Relaxed crystal structures

Zn4NiS5 (C2), relaxed in r2SCAN:
{"group": "C2", "cell": {"a": 11.952, "b": 5.265, "c": 8.463, "beta": 133.81}, "sites": [["Zn", "4c", 0.0952, 0.0002, 0.3894], ["Zn", "4c", 0.1997, 0.5, 0.8002], ["Ni", "2a", 0, 0.5224, 0], ["S", "2b", 0, 0.7471, 0.5], ["S", "4c", 0.0987, 0.2553, 0.9081], ["S", "4c", 0.2044, 0.7364, 0.3048]]}

Zn4W4Mo3N14 (P-6m2), relaxed in r2SCAN:
{"group": "P-6m2", "cell": {"a": 2.908, "c": 33.06}, "sites": [["Mo", "1e", "2/3", "1/3", 0], ["N", "2h", "1/3", "2/3", 0.039], ["Zn", "2g", 0, 0, 0.0808], ["N", "2i", "2/3", "1/3", 0.1226], ["Mo", "2h", "1/3", "2/3", 0.1617], ["N", "2i", "2/3", "1/3", 0.2007], ["Zn", "2g", 0, 0, 0.2424], ["N", "2h", "1/3", "2/3", 0.2846], ["W", "2i", "2/3", "1/3", 0.3237], ["N", "2h", "1/3", "2/3", 0.3613], ["N", "2h", "1/3", "2/3", 0.4037], ["W", "2g", 0, 0, 0.4411], ["N", "2h", "1/3", "2/3", 0.4786]]}

Zn2ZrMo4N8 (P2/m), relaxed in r2SCAN:
{"group": "P2/m", "cell": {"a": 4.983, "b": 2.947, "c": 10.727, "beta": 89.69}, "sites": [["Zn", "1a", 0, 0, 0], ["Zn", "1e", 0.5, 0.5, 0], ["Zr", "1c", 0, 0, 0.5], ["Mo", "2m", 0.6579, 0, 0.2529], ["Mo", "2n", 0.1628, 0.5, 0.2472], ["N", "2m", 0.331, 0, 0.1274], ["N", "2n", 0.826, 0.5, 0.1303], ["N", "2m", 0.3218, 0, 0.3629], ["N", "2n", 0.8287, 0.5, 0.3707]]}

Zn2HfMo4N8 (P2/m), relaxed in r2SCAN:
{"group": "P2/m", "cell": {"a": 4.981, "b": 2.943, "c": 10.684, "beta": 89.67}, "sites": [["Zn", "1a", 0, 0, 0], ["Zn", "1e", 0.5, 0.5, 0], ["Hf", "1c", 0, 0, 0.5], ["Mo", "2m", 0.6576, 0, 0.2542], ["Mo", "2n", 0.163, 0.5, 0.2479], ["N", "2m", 0.3315, 0, 0.1279], ["N", "2n", 0.8257, 0.5, 0.131], ["N", "2m", 0.3207, 0, 0.3646], ["N", "2n", 0.8304, 0.5, 0.3734]]}

Mg2Zn2RuMo5N10 (P63/mmc), relaxed in r2SCAN:
{"group": "P6_3/mmc", "cell": {"a": 2.904, "c": 53.398}, "sites": [["Ru", "2a", 0, 0, 0], ["N", "4f", "1/3", "2/3", 0.0268], ["Mo", "4f", "2/3", "1/3", 0.0513], ["N", "4f", "1/3", "2/3", 0.0754], ["Zn", "4e", 0, 0, 0.1013], ["N", "4f", "2/3", "1/3", 0.1272], ["Mo", "4f", "1/3", "2/3", 0.1514], ["N", "4f", "2/3", "1/3", 0.1756], ["Mg", "4e", 0, 0, 0.2007], ["N", "4f", "1/3", "2/3", 0.2258], ["Mo", "2d", "2/3", "1/3", 0.25]]}

Zn2ZrMo4N8 (P2/c), relaxed in r2SCAN:
{"group": "P2/c", "cell": {"a": 10.809, "b": 5.787, "c": 5.028, "beta": 89.57}, "sites": [["Zn", "2e", 0, 0.1248, 0.25], ["Zn", "2e", 0, 0.6253, 0.25], ["Zr", "2f", 0.5, 0.1796, 0.25], ["Mo", "4g", 0.2484, 0.126, 0.9109], ["Mo", "4g", 0.2484, 0.6249, 0.9154], ["N", "4g", 0.1284, 0.1241, 0.5807], ["N", "4g", 0.1278, 0.6253, 0.5826], ["N", "4g", 0.3689, 0.1179, 0.5766], ["N", "4g", 0.3617, 0.622, 0.5783]]}

Mg3Zn3Mn2Mo7ON14 (P3m1), relaxed in r2SCAN:
{"group": "P3m1", "cell": {"a": 2.914, "c": 39.845}, "sites": [["O", "1c", "2/3", "1/3", 0.0002], ["Mg", "1a", 0, 0, 0.031], ["N", "1b", "1/3", "2/3", 0.0645], ["Mo", "1c", "2/3", "1/3", 0.0968], ["N", "1b", "1/3", "2/3", 0.1292], ["Mn", "1a", 0, 0, 0.1647], ["N", "1c", "2/3", "1/3", 0.1999], ["Mo", "1b", "1/3", "2/3", 0.2323], ["N", "1c", "2/3", "1/3", 0.2646], ["Zn", "1a", 0, 0, 0.2994], ["N", "1b", "1/3", "2/3", 0.3339], ["Mo", "1c", "2/3", "1/3", 0.3663], ["N", "1b", "1/3", "2/3", 0.3986], ["Zn", "1a", 0, 0, 0.4334], ["N", "1c", "2/3", "1/3", 0.4679], ["Mo", "1b", "1/3", "2/3", 0.5003], ["N", "1c", "2/3", "1/3", 0.5326], ["Zn", "1a", 0, 0, 0.5674], ["N", "1b", "1/3", "2/3", 0.6019], ["Mo", "1c", "2/3", "1/3", 0.6344], ["N", "1b", "1/3", "2/3", 0.6667], ["Mn", "1a", 0, 0, 0.7021], ["N", "1c", "2/3", "1/3", 0.7374], ["Mo", "1b", "1/3", "2/3", 0.7697], ["N", "1c", "2/3", "1/3", 0.8024], ["Mg", "1b", "1/3", "2/3", 0.8378], ["N", "1a", 0, 0, 0.8712], ["Mo", "1c", "2/3", "1/3", 0.9035], ["N", "1a", 0, 0, 0.9359], ["Mg", "1b", "1/3", "2/3", 0.9696]]}

ZnMoN2 (P63mc), no spin, relaxed in r2SCAN:
{"group": "P6_3mc", "cell": {"a": 2.927, "c": 11.269}, "sites": [["Mo", "2a", 0, 0, 0.25], ["N", "2b", "1/3", "2/3", 0.1426], ["N", "2b", "1/3", "2/3", 0.3676], ["Zn", "2b", "1/3", "2/3", 0.9754]]}
